Relaxed structures from a DFT study of interstitial H near the interface of orthorhombic Hf0.5Zr0.5O2(100) on amorphous SiO2

They can include metastable forms and reference structures, such as a clean host or a free molecule. Learned potentials proposed many of the starting structures, and made any amorphous part.

A periodic cell (HHf25O174Si37Zr25, net moment 1 μB), relaxed in r2SCAN:
262
Lattice="11.3069 0 0 0.0483 11.343 0 0 0 25.8547" pbc="T T T"
O 11.18 10.262 0.006
O 6.728 1.053 0.157
O 2.871 5.996 0.153
O 4.944 7.637 0.21
O 7.263 8.826 0.237
O 9.302 1.871 0.276
O 0.34 6.76 0.299
O 4.867 4.094 0.409
O 2.439 10.906 0.355
Zr 2.424 1.829 0.943
Zr 9.11 4.104 0.941
Hf 1.089 4.957 0.939
Hf 3.552 9.29 1.047
Zr 11.296 8.594 1.159
Zr 4.645 5.83 1.282
Zr 6.836 10.676 1.263
Hf 10.468 0.599 1.421
Hf 5.913 2.761 1.366
Hf 8.23 7.379 1.382
O 8.802 10.724 1.72
O 4.255 1.572 1.766
O 10.918 3.663 1.815
O 6.598 6.17 1.844
O 1.861 8.424 1.862
O 0.944 1.072 2.438
O 7.699 3.301 2.433
O 2.03 3.396 2.438
O 5.327 10.068 2.394
O 9.919 7.906 2.534
O 8.899 5.592 2.57
O 4.164 7.897 2.635
O 6.488 1.011 2.747
O 3.224 5.56 2.662
O 11.046 10.215 2.651
O 0.707 6.096 2.92
O 7.488 8.656 2.94
O 5.299 3.993 3.017
O 3.024 10.702 2.997
O 9.794 1.595 3.106
Zr 4.605 0.495 3.613
Zr 0.265 2.839 3.61
Zr 2.431 7.304 3.601
Zr 7.065 5.098 3.652
Zr 9.27 9.678 3.691
Hf 5.653 8.575 3.944
Hf 1.271 10.86 3.944
Hf 7.96 1.798 4.029
Hf 3.438 4.058 4.025
Hf 10.306 6.281 4
O 3.493 1.966 4.449
O 10.33 4.221 4.506
O 5.823 6.513 4.451
O 1.264 8.774 4.47
O 8.102 11.087 4.505
O 0.527 1.253 4.999
O 9.578 8.075 5.038
O 5.065 10.325 5.016
O 7.307 3.542 5.078
O 2.759 5.799 5.125
O 1.679 3.538 5.239
O 8.474 5.819 5.212
O 3.955 8.068 5.239
O 10.726 10.354 5.205
O 6.203 1.281 5.351
O 6.965 8.798 5.64
O 4.694 4.24 5.722
O 0.183 6.485 5.704
O 2.464 11.06 5.702
O 9.198 2.007 5.775
Zr 0.097 8.592 6.242
Zr 2.296 1.78 6.287
Zr 9.115 4.081 6.304
Zr 4.58 6.343 6.282
Zr 6.855 10.858 6.292
Hf 10.386 0.554 6.525
Hf 8.133 7.433 6.591
Hf 3.646 9.657 6.594
Hf 5.868 2.869 6.674
Hf 1.381 5.131 6.662
O 6.439 6.227 7.1
O 1.963 8.474 7.087
O 8.705 10.835 7.108
O 4.133 1.74 7.166
O 10.954 3.966 7.18
O 0.763 1.167 7.594
O 9.896 7.954 7.637
O 5.379 10.242 7.646
O 3.166 5.654 7.707
O 11.162 10.126 7.721
O 7.638 3.429 7.759
O 8.791 5.696 7.842
O 2.022 3.405 7.942
O 4.298 7.981 7.859
O 6.501 1.161 8.024
O 7.496 8.599 8.282
O 3.028 10.827 8.348
O 5.257 3.951 8.441
O 0.757 6.25 8.351
O 9.709 1.814 8.517
H 9.912 0.862 8.82
Zr 6.954 5.254 8.915
Zr 2.511 7.45 8.883
Zr 9.279 9.796 8.851
Zr 4.692 0.638 8.957
Zr 0.245 2.978 8.987
Hf 1.18 10.861 9.133
Hf 10.21 6.462 9.189
Hf 5.719 8.727 9.277
Hf 3.449 4.074 9.363
Hf 7.775 1.995 9.457
O 1.22 8.794 9.643
O 5.697 6.626 9.686
O 10.3 4.386 9.841
O 8.252 0.021 10.029
O 3.497 1.991 9.969
O 0.602 1.267 10.097
O 9.621 8.197 10.249
O 2.733 5.856 10.274
O 5.159 10.485 10.252
O 8.415 6.018 10.404
O 10.743 10.415 10.389
O 7.253 3.774 10.476
O 3.896 8.233 10.544
O 1.598 3.592 10.632
O 6.132 1.502 10.684
O 7.03 8.989 10.932
O 11.321 6.583 11.021
O 4.634 4.316 11.088
O 2.269 10.881 11.117
O 9.107 2.258 11.217
Zr 2.17 1.577 11.522
Zr 9.04 4.326 11.526
Zr 4.457 6.442 11.465
Zr 0.143 8.702 11.454
Hf 9.954 0.442 11.689
Zr 6.744 10.978 11.704
Hf 8.255 7.61 11.831
Hf 1.24 5.318 11.876
Hf 5.887 3.1 12.191
O 6.393 6.431 12.165
O 1.845 8.257 12.293
Hf 3.364 9.536 12.298
O 10.871 4.045 12.528
O 0.26 1.526 12.603
O 8.454 11.123 12.643
O 3.018 5.85 12.868
O 9.903 8.226 12.897
O 3.487 1.069 12.969
O 8.782 5.866 13.014
O 10.973 10.384 12.961
O 5.156 10.437 13.096
O 6.097 1.313 13.19
O 4.623 7.808 13.184
O 1.889 3.322 13.287
O 7.44 3.873 13.283
Si 0.275 2.909 13.416
O 7.295 8.373 13.512
O 4.53 3.487 13.644
Si 6.119 7.316 13.57
Si 4.789 0.548 13.802
O 0.794 5.919 13.789
Si 10.341 9.327 14.031
Si 7.815 5.224 14.175
O 2.706 9.918 14.16
Si 2.272 6.174 14.348
Si 3.139 3.555 14.423
O 6.503 6.118 14.638
O 0.316 8.766 14.827
O 11.025 2.713 14.87
O 9.208 9.632 15.145
O 2.85 4.929 15.216
O 2.553 7.498 15.203
Si 1.888 8.982 15.177
O 4.733 0.692 15.429
O 2.838 2.382 15.502
O 8.695 5.023 15.509
O 0.356 0.308 15.963
Si 11.057 1.782 16.189
Si 4.082 1.853 16.388
O 9.537 7.379 16.466
O 9.505 1.588 16.594
O 5.043 3.17 16.557
Si 9.224 8.967 16.638
Si 9.422 5.794 16.746
O 1.806 9.593 16.697
O 10.815 5.027 17.06
Si 0.557 10.521 17.143
O 0.546 2.638 17.305
O 7.494 3.085 17.326
O 7.797 9.159 17.434
O 10.464 9.707 17.401
Si 6.035 3.59 17.765
O 3.659 1.411 17.894
Si 8.697 2.176 17.858
Si 11.092 3.815 18.117
O 8.644 5.587 18.131
O 6.099 5.166 18.164
O 0.812 0.016 18.497
O 8.082 0.94 18.68
O 9.739 3.101 18.702
Si 7.081 8.92 18.9
Si 7.342 5.816 19.021
O 5.564 2.748 19.061
O 5.465 9.062 19.178
O 0.687 4.322 19.33
O 7.317 7.388 19.314
Si 4.253 1.85 19.357
O 1.286 6.901 19.679
O 7.792 9.961 19.913
Si 8.449 0.064 19.983
Si 0.32 10.957 19.968
O 4.715 0.53 20.14
O 0.567 9.379 20.054
O 10.071 11.245 20.103
O 3.296 2.659 20.405
O 7.48 5.059 20.434
Si 1.174 5.434 20.362
O 3.089 8.73 20.417
Si 1.552 8.236 20.565
Si 4.696 8.79 20.605
O 2.641 5.104 20.923
O 1.002 0.446 21.123
O 5.086 4.365 21.207
O 7.975 0.888 21.263
O 5.197 7.433 21.34
Si 3.575 3.911 21.434
O 0.185 5.516 21.647
Si 4.695 0.154 21.72
Si 6.588 4.613 21.703
O 5.082 9.929 21.698
O 1.064 7.939 22.088
O 7.22 3.253 22.277
O 3.266 0.402 22.37
Si 7.235 1.657 22.436
Si 1.697 0.652 22.551
O 5.743 1.052 22.559
O 6.506 5.766 22.841
Si 0.453 6.613 22.817
Si 5.466 7.012 22.886
O 3.383 3.676 23.032
O 1.403 2.133 23.138
O 4.089 6.664 23.644
O 10.399 6.753 23.668
O 6.17 8.215 23.734
O 1.222 10.919 23.655
O 8.092 1.384 23.786
O 1.615 6.195 23.844
Si 2.514 2.844 24.125
Si 2.824 6.931 24.655
O 3.311 1.72 24.951
O 2.655 8.462 25.147
Si 5.879 8.667 25.239
Si 1.134 11.095 25.243
Si 7.922 1.892 25.284
Si 10.189 6.424 25.257
O 1.875 3.575 25.48
O 10.684 4.776 25.513
O 7.429 3.394 25.643
O 5.206 10.093 25.622
O 0.59 1.22 25.768
O 8.639 5.88 25.802
O 9.682 7.971 25.839

A periodic cell (HHf25O174Si37Zr25, net moment 1 μB), relaxed in r2SCAN:
262
Lattice="11.3069 0 0 0.0483 11.343 0 0 0 25.8547" pbc="T T T"
O 9.685 7.992 -0.002
O 11.189 10.274 0.023
O 6.73 1.064 0.148
O 2.873 6.004 0.165
O 4.937 7.65 0.229
O 9.306 1.872 0.277
O 0.339 6.774 0.312
O 7.259 8.834 0.263
O 4.871 4.102 0.396
O 2.447 10.918 0.374
Zr 2.431 1.842 0.948
Zr 9.116 4.115 0.937
Hf 1.09 4.964 0.932
Hf 3.556 9.299 1.068
Zr 11.304 8.607 1.176
Zr 4.65 5.831 1.285
Zr 6.836 10.698 1.272
Hf 10.474 0.61 1.433
Hf 5.915 2.77 1.353
Hf 8.238 7.395 1.399
O 8.801 10.729 1.741
O 4.261 1.581 1.775
O 10.921 3.672 1.814
O 6.602 6.184 1.841
O 1.87 8.432 1.877
O 7.698 3.313 2.419
O 2.038 3.416 2.43
O 5.345 10.085 2.428
O 0.952 1.086 2.456
O 9.928 7.923 2.546
O 8.903 5.603 2.573
O 6.496 1.022 2.734
O 3.239 5.59 2.674
O 4.178 7.93 2.668
O 11.049 10.236 2.677
O 0.72 6.105 2.921
O 5.3 4.017 2.999
O 7.499 8.649 2.993
O 3.027 10.711 3.03
O 9.793 1.607 3.107
Zr 4.617 0.507 3.628
Zr 0.276 2.849 3.614
Zr 7.061 5.107 3.639
Zr 2.443 7.33 3.622
Zr 9.277 9.702 3.716
Hf 7.954 1.815 4.015
Hf 3.438 4.076 4.022
Hf 10.33 6.286 3.99
Hf 5.662 8.59 3.985
Hf 1.271 10.881 3.98
O 3.499 1.979 4.452
O 10.341 4.229 4.501
O 5.847 6.536 4.467
O 1.241 8.79 4.483
O 8.086 11.095 4.537
O 0.512 1.278 5.028
O 9.577 8.078 5.031
O 7.305 3.556 5.054
O 2.755 5.813 5.12
O 5.078 10.342 5.072
O 1.692 3.548 5.231
O 8.489 5.814 5.204
O 6.17 1.308 5.311
O 3.953 8.08 5.266
O 10.713 10.378 5.267
O 4.685 4.247 5.713
O 0.184 6.517 5.706
O 6.966 8.812 5.748
O 2.48 11.073 5.721
O 9.164 2.007 5.756
Zr 2.343 1.796 6.305
Zr 9.112 4.072 6.307
Zr 4.574 6.345 6.301
Zr 0.083 8.623 6.261
Zr 6.85 10.927 6.311
Hf 8.15 7.38 6.521
Hf 10.392 0.644 6.596
Hf 1.371 5.126 6.647
Hf 3.659 9.677 6.635
Hf 5.86 2.873 6.678
O 10.953 3.971 7.149
O 6.439 6.215 7.086
O 1.929 8.541 7.101
O 4.161 1.722 7.216
O 8.685 10.8 7.184
O 0.842 1.142 7.591
O 9.864 7.992 7.632
O 7.628 3.451 7.724
O 3.136 5.66 7.685
O 5.439 10.208 7.747
O 8.782 5.714 7.844
O 11.081 10.242 7.811
O 6.58 1.165 7.943
O 1.998 3.398 7.941
O 4.265 7.982 7.874
O 0.734 6.262 8.324
O 9.773 1.763 8.404
O 5.231 3.969 8.422
O 7.49 8.466 8.421
O 3.08 10.774 8.386
Zr 6.908 5.237 8.92
Zr 2.478 7.418 8.874
Zr 9.337 9.834 8.899
Zr 0.18 2.906 8.96
Zr 4.809 0.603 9.05
Hf 10.217 6.454 9.187
H 7.81 7.918 9.155
Hf 1.25 10.853 9.16
Hf 7.944 1.954 9.349
Hf 3.416 4.013 9.379
Hf 5.519 8.811 9.412
O 1.172 8.766 9.617
O 5.704 6.664 9.685
O 10.299 4.397 9.817
O 3.531 1.984 10.041
O 8.374 11.326 9.995
O 0.64 1.252 10.088
O 9.553 8.212 10.214
O 2.713 5.813 10.254
O 7.298 3.732 10.413
O 8.393 6.036 10.395
O 10.743 10.421 10.365
O 3.822 8.175 10.52
O 6.185 1.485 10.611
O 1.577 3.565 10.636
O 4.789 10.451 10.567
O 6.957 8.955 10.932
O 11.307 6.598 11.016
O 9.16 2.252 11.149
O 4.675 4.328 11.051
O 2.131 10.839 11.143
Zr 2.161 1.553 11.536
Zr 9.033 4.321 11.496
Zr 4.449 6.408 11.454
Zr 0.199 8.72 11.474
Zr 6.711 10.98 11.646
Hf 9.946 0.431 11.679
Hf 1.216 5.293 11.851
Hf 8.242 7.603 11.875
Hf 5.905 3.069 12.123
O 6.388 6.397 12.163
O 1.88 8.291 12.284
Hf 3.428 9.621 12.277
O 10.851 4.033 12.526
O 0.231 1.515 12.606
O 8.442 11.111 12.607
O 2.996 5.824 12.834
O 9.912 8.223 12.884
O 3.477 0.89 12.951
O 8.776 5.851 13.004
O 10.974 10.378 12.953
O 6.066 1.3 13.122
O 7.45 3.844 13.242
O 4.618 7.777 13.158
O 5.244 10.373 13.2
O 1.878 3.282 13.273
Si 0.257 2.896 13.414
O 7.296 8.31 13.547
O 4.502 3.42 13.564
Si 6.099 7.269 13.572
Si 4.817 0.498 13.812
O 0.788 5.898 13.772
Si 10.348 9.321 14.026
Si 7.807 5.19 14.157
O 2.736 9.911 14.162
Si 2.269 6.156 14.322
Si 3.14 3.528 14.388
O 6.478 6.056 14.627
O 0.329 8.759 14.809
O 11.033 2.712 14.88
O 9.216 9.625 15.141
O 2.87 4.909 15.174
O 2.553 7.475 15.18
Si 1.907 8.97 15.153
O 4.778 0.717 15.431
O 2.847 2.366 15.481
O 8.692 5.007 15.492
O 0.362 0.302 15.972
Si 11.059 1.774 16.196
Si 4.095 1.865 16.377
O 9.538 7.368 16.447
O 5.034 3.198 16.548
O 9.504 1.581 16.595
Si 9.236 8.958 16.633
Si 9.418 5.783 16.729
O 1.819 9.572 16.68
O 10.808 5.013 17.051
Si 0.578 10.502 17.137
O 0.54 2.628 17.321
O 7.487 3.094 17.305
O 7.814 9.153 17.439
O 10.482 9.689 17.395
Si 8.684 2.18 17.847
Si 6.033 3.608 17.754
O 3.669 1.422 17.883
Si 11.079 3.811 18.12
O 8.641 5.59 18.118
O 6.1 5.182 18.162
O 0.9 11.324 18.499
O 8.053 0.951 18.672
O 9.722 3.102 18.698
Si 7.093 8.923 18.904
Si 7.347 5.824 19.02
O 5.567 2.765 19.052
O 5.474 9.059 19.179
Si 4.26 1.86 19.347
O 0.662 4.327 19.339
O 7.332 7.394 19.326
O 1.274 6.904 19.685
O 7.795 9.973 19.915
Si 8.449 0.079 19.968
Si 0.323 10.954 19.963
O 10.076 11.271 20.048
O 4.725 0.541 20.131
O 0.546 9.375 20.086
O 3.301 2.665 20.396
O 7.481 5.062 20.433
Si 1.161 5.437 20.368
O 3.086 8.732 20.398
Si 1.551 8.238 20.569
Si 4.694 8.793 20.6
O 2.63 5.103 20.921
O 0.986 0.443 21.133
O 5.082 4.381 21.202
O 7.999 0.903 21.259
Si 3.574 3.916 21.428
O 5.191 7.442 21.351
Si 4.696 0.163 21.71
Si 6.585 4.622 21.701
O 0.183 5.523 21.662
O 5.07 9.935 21.693
O 1.091 7.936 22.1
O 7.211 3.259 22.276
O 3.267 0.422 22.358
Si 7.243 1.663 22.429
Si 1.696 0.655 22.552
O 5.756 1.047 22.55
O 6.504 5.775 22.841
Si 0.461 6.62 22.829
Si 5.465 7.021 22.895
O 3.386 3.675 23.026
O 1.402 2.136 23.142
O 4.09 6.675 23.657
O 10.406 6.778 23.678
O 1.237 10.925 23.668
O 8.1 1.393 23.781
O 6.169 8.222 23.752
O 1.616 6.199 23.863
Si 2.517 2.849 24.123
Si 2.825 6.942 24.668
O 3.315 1.728 24.955
O 2.654 8.472 25.164
Si 7.931 1.899 25.278
Si 10.191 6.446 25.265
Si 5.878 8.675 25.258
Si 1.144 11.104 25.256
O 1.878 3.583 25.476
O 10.686 4.793 25.509
O 7.44 3.403 25.633
O 5.208 10.103 25.643
O 0.599 1.229 25.782
O 8.644 5.9 25.811

A periodic cell (HHf25O174Si37Zr25, charge +1), relaxed in r2SCAN:
262
Lattice="11.3069 0 0 0.0483 11.343 0 0 0 25.8547" pbc="T T T"
O 11.178 10.281 0.019
O 6.729 1.066 0.153
O 2.865 6.007 0.159
O 4.938 7.651 0.209
O 7.258 8.832 0.241
O 9.301 1.88 0.279
O 0.329 6.767 0.309
O 4.865 4.1 0.414
O 2.44 10.918 0.355
Zr 2.434 1.84 0.929
Zr 9.111 4.113 0.932
Hf 1.085 4.958 0.912
Hf 3.551 9.294 1.03
Zr 11.296 8.606 1.156
Zr 6.837 10.688 1.25
Zr 4.646 5.842 1.271
Hf 10.47 0.612 1.421
Hf 5.92 2.77 1.359
Hf 8.233 7.391 1.38
O 8.801 10.731 1.729
O 4.265 1.577 1.764
O 10.918 3.676 1.814
O 6.597 6.185 1.847
O 1.858 8.443 1.872
O 0.948 1.085 2.442
O 7.704 3.316 2.435
O 2.039 3.414 2.429
O 5.337 10.085 2.395
O 9.923 7.919 2.536
O 8.904 5.604 2.572
O 4.167 7.921 2.637
O 6.504 1.021 2.748
O 3.247 5.582 2.673
O 11.044 10.229 2.668
O 0.719 6.109 2.929
O 5.309 3.995 3.024
O 7.494 8.664 2.956
O 3.029 10.714 3.007
O 9.797 1.611 3.114
Zr 4.612 0.507 3.601
Zr 0.277 2.854 3.595
Zr 7.066 5.111 3.64
Zr 2.431 7.321 3.594
Zr 9.269 9.689 3.69
Hf 5.653 8.589 3.941
Hf 1.278 10.867 3.943
Hf 7.963 1.815 4.022
Hf 3.445 4.07 4.015
Hf 10.317 6.299 3.99
O 3.497 1.977 4.443
O 10.342 4.237 4.515
O 5.827 6.529 4.458
O 1.255 8.78 4.489
O 8.123 11.105 4.53
O 0.521 1.266 4.997
O 9.582 8.089 5.04
O 5.072 10.338 5.02
O 7.318 3.56 5.084
O 2.761 5.811 5.127
O 1.684 3.549 5.233
O 8.477 5.836 5.205
O 3.951 8.082 5.248
O 10.734 10.361 5.245
O 6.205 1.297 5.346
O 4.696 4.248 5.726
O 0.183 6.514 5.719
O 6.97 8.815 5.661
O 2.471 11.074 5.705
O 9.191 2.021 5.798
Zr 2.319 1.792 6.271
Zr 9.125 4.104 6.289
Zr 4.588 6.349 6.273
Zr 0.09 8.615 6.26
Zr 6.864 10.882 6.285
Hf 10.407 0.594 6.511
Hf 1.39 5.143 6.644
Hf 8.139 7.432 6.569
Hf 3.662 9.675 6.589
Hf 5.883 2.882 6.667
O 6.447 6.229 7.101
O 1.934 8.557 7.123
O 4.147 1.748 7.17
O 10.96 3.959 7.186
O 8.69 10.847 7.167
O 0.798 1.176 7.579
O 9.898 7.973 7.641
O 3.166 5.675 7.703
O 5.4 10.244 7.655
O 7.677 3.417 7.774
O 8.8 5.705 7.833
O 11.033 10.249 7.827
O 2.045 3.424 7.934
O 4.287 7.992 7.857
O 6.508 1.172 8.007
O 0.764 6.258 8.345
O 7.512 8.574 8.312
O 5.276 3.956 8.437
O 3.052 10.835 8.355
O 9.763 1.699 8.499
Zr 6.964 5.258 8.915
Zr 2.513 7.451 8.884
Zr 9.193 9.744 8.885
Zr 4.71 0.648 8.955
Zr 0.293 2.998 8.972
H 10.108 1.038 9.115
Hf 1.221 10.842 9.14
Hf 10.223 6.447 9.182
Hf 5.696 8.726 9.285
Hf 7.787 1.985 9.44
Hf 3.469 4.08 9.362
O 1.195 8.797 9.638
O 5.697 6.627 9.682
O 10.312 4.372 9.825
O 3.509 1.992 9.976
O 8.284 11.327 9.98
O 0.607 1.261 10.076
O 9.616 8.185 10.235
O 2.735 5.856 10.27
O 5.148 10.485 10.261
O 8.425 6.006 10.4
O 10.692 10.445 10.373
O 7.266 3.76 10.469
O 3.892 8.234 10.536
O 1.608 3.589 10.621
O 6.154 1.492 10.662
O 7.039 8.984 10.92
O 11.317 6.582 11.019
O 4.646 4.32 11.081
O 2.24 10.867 11.118
O 9.134 2.229 11.167
Zr 2.174 1.573 11.523
Zr 9.046 4.312 11.517
Zr 4.454 6.439 11.465
Zr 0.138 8.709 11.452
Hf 9.966 0.431 11.735
Zr 6.728 10.966 11.705
Hf 8.249 7.591 11.839
Hf 1.239 5.316 11.879
Hf 5.892 3.095 12.185
O 6.39 6.422 12.161
O 1.837 8.249 12.275
Hf 3.356 9.536 12.317
O 10.875 4.029 12.521
O 0.269 1.516 12.605
O 8.442 11.118 12.636
O 3.018 5.842 12.865
O 9.9 8.216 12.884
O 3.478 1.023 12.96
O 8.782 5.848 13.005
O 10.977 10.361 12.972
O 5.165 10.419 13.104
O 6.085 1.299 13.166
O 4.622 7.801 13.179
O 1.895 3.308 13.277
O 7.449 3.855 13.272
Si 0.281 2.903 13.422
O 7.293 8.357 13.508
O 4.526 3.46 13.626
Si 6.115 7.3 13.573
Si 4.789 0.534 13.805
O 0.799 5.902 13.788
Si 10.343 9.295 14.042
Si 7.82 5.206 14.176
O 2.696 9.895 14.166
Si 3.143 3.534 14.422
Si 2.277 6.156 14.352
O 6.502 6.096 14.628
O 0.32 8.724 14.82
O 11.027 2.698 14.87
O 9.207 9.608 15.144
O 2.859 4.909 15.211
O 2.562 7.479 15.203
Si 1.884 8.957 15.19
O 4.739 0.684 15.425
O 2.837 2.357 15.491
O 8.7 5.009 15.504
O 0.354 0.292 15.964
Si 11.052 1.765 16.194
Si 4.079 1.84 16.391
O 9.533 7.364 16.464
O 9.497 1.571 16.583
O 5.029 3.164 16.551
Si 9.218 8.951 16.646
O 1.798 9.574 16.7
Si 9.42 5.779 16.751
O 10.812 5.01 17.06
Si 0.553 10.508 17.15
O 0.539 2.623 17.308
O 7.481 3.071 17.304
O 7.791 9.147 17.435
O 10.461 9.692 17.398
Si 8.681 2.16 17.846
Si 6.029 3.582 17.759
O 3.657 1.393 17.892
Si 11.078 3.797 18.122
O 8.638 5.571 18.131
O 6.096 5.156 18.16
O 0.815 0 18.501
O 8.062 0.925 18.666
O 9.722 3.083 18.692
Si 7.074 8.91 18.904
Si 7.336 5.806 19.023
O 5.56 2.737 19.053
O 5.457 9.05 19.175
O 0.663 4.301 19.341
O 7.314 7.378 19.313
Si 4.251 1.841 19.356
O 1.25 6.888 19.674
O 7.782 9.955 19.915
Si 8.437 0.06 19.974
Si 0.308 10.947 19.969
O 4.717 0.526 20.145
O 0.548 9.369 20.063
O 10.061 11.246 20.084
O 3.289 2.655 20.394
O 7.475 5.049 20.437
Si 1.151 5.423 20.363
O 3.074 8.707 20.39
Si 1.537 8.222 20.555
Si 4.679 8.776 20.595
O 2.624 5.101 20.914
O 0.988 0.438 21.125
O 5.074 4.372 21.187
O 7.971 0.893 21.253
O 5.184 7.422 21.336
Si 3.565 3.912 21.417
Si 4.687 0.141 21.722
Si 6.573 4.607 21.7
O 0.174 5.505 21.657
O 5.048 9.912 21.696
O 1.073 7.926 22.087
O 7.188 3.243 22.281
O 3.26 0.41 22.37
Si 7.227 1.646 22.432
Si 1.689 0.65 22.546
O 5.747 1.017 22.571
O 6.488 5.756 22.843
Si 0.447 6.609 22.816
Si 5.457 7.009 22.881
O 3.381 3.677 23.018
O 1.397 2.131 23.137
O 4.079 6.676 23.648
O 10.393 6.767 23.668
O 6.17 8.21 23.731
O 1.218 10.921 23.659
O 8.096 1.388 23.781
O 1.6 6.193 23.859
Si 2.513 2.848 24.108
Si 2.813 6.935 24.652
O 3.314 1.732 24.947
O 2.64 8.466 25.155
Si 5.879 8.674 25.23
Si 1.133 11.107 25.242
Si 7.926 1.901 25.274
Si 10.184 6.438 25.252
O 1.875 3.582 25.467
O 10.678 4.785 25.503
O 7.432 3.403 25.642
O 5.207 10.1 25.616
O 0.593 1.233 25.774
O 8.637 5.894 25.805
O 9.679 7.987 25.839
